Relaxed structures: In0.875Al0.125As0.375P0.625/In0.9375Al0.0625P on InP(001)

Each layer is strained to the substrate's lattice, and an alloy is one quasirandom cell.

A superlattice of the two layers (Al5As11In43P37), relaxed in r2SCAN:
96
Lattice="8.3226 0 0 0 8.3226 0 0 0 35.2567" pbc="T T T"
Al 4.199 4.17 0.699
In 8.289 4.169 0.688
In 0.006 8.317 0.661
Al 4.162 8.315 0.664
As 2.179 4.183 2.103
P 6.141 4.183 2.077
As 2.183 8.299 2.109
As 6.145 8.304 2.1
In 2.11 2.082 3.638
In 6.206 2.133 3.579
In 2.106 6.237 3.721
In 6.209 6.192 3.66
As 8.301 2.098 5.143
P 8.301 6.223 5.146
As 4.178 2.096 5.201
P 4.178 6.223 5.194
In 4.164 4.203 6.724
In 8.32 4.2 6.712
In 4.21 8.278 6.673
In 8.271 8.281 6.66
P 2.09 4.175 8.187
P 6.234 4.172 8.189
As 2.087 8.313 8.185
P 6.234 8.311 8.191
In 2.122 2.129 9.699
In 6.207 2.082 9.651
In 2.122 6.198 9.716
In 6.207 6.24 9.668
P 8.31 2.097 11.078
P 8.31 6.227 11.077
P 4.182 2.095 11.248
P 4.182 6.229 11.245
Al 4.215 4.17 12.534
In 8.27 4.168 12.547
In 0.001 8.318 12.498
Al 4.169 8.315 12.485
As 2.185 4.184 13.925
P 6.13 4.184 13.946
As 2.19 8.298 13.929
As 6.139 8.301 13.935
In 6.196 2.119 15.426
In 2.117 2.083 15.457
In 2.113 6.237 15.543
In 6.201 6.205 15.513
As 4.166 2.086 17.048
As 8.311 2.087 16.955
P 4.164 6.235 17.048
P 8.313 6.234 16.964
In 0.001 4.198 18.503
In 4.165 8.282 18.548
In 8.314 8.285 18.488
In 4.156 4.201 18.562
P 2.063 4.164 20.008
P 6.256 4.171 19.993
P 2.063 8.319 19.989
P 6.256 8.312 19.99
In 6.248 2.08 21.45
In 2.072 2.076 21.481
In 2.071 6.246 21.467
In 6.249 6.242 21.465
P 4.18 2.079 22.94
P 4.163 6.243 22.916
P 8.319 6.243 22.93
P 8.302 2.079 22.953
In 4.185 4.177 24.401
In 8.298 4.177 24.405
In 4.186 8.306 24.403
In 8.298 8.307 24.407
P 2.08 0.001 25.828
P 2.08 4.16 25.828
P 6.243 4.264 25.924
P 6.243 8.219 25.924
In 2.075 2.081 27.284
In 6.248 2.08 27.284
In 2.076 6.242 27.283
Al 6.247 6.243 27.283
P 4.266 6.244 28.627
P 4.161 2.079 28.723
P 8.218 6.243 28.657
P 0 2.08 28.753
In 4.182 4.185 30.137
In 4.178 8.299 30.144
In 8.302 4.185 30.182
In 8.306 8.299 30.187
P 2.105 4.179 31.605
P 6.218 4.162 31.65
P 2.104 8.305 31.623
P 6.218 -0.001 31.651
In 2.131 2.09 33.081
In 6.195 2.081 33.113
In 2.132 6.233 33.106
In 6.195 6.243 33.109
P 0.008 2.089 34.487
P 0 6.234 34.481
P 4.158 2.088 34.68
P 4.165 6.236 34.674
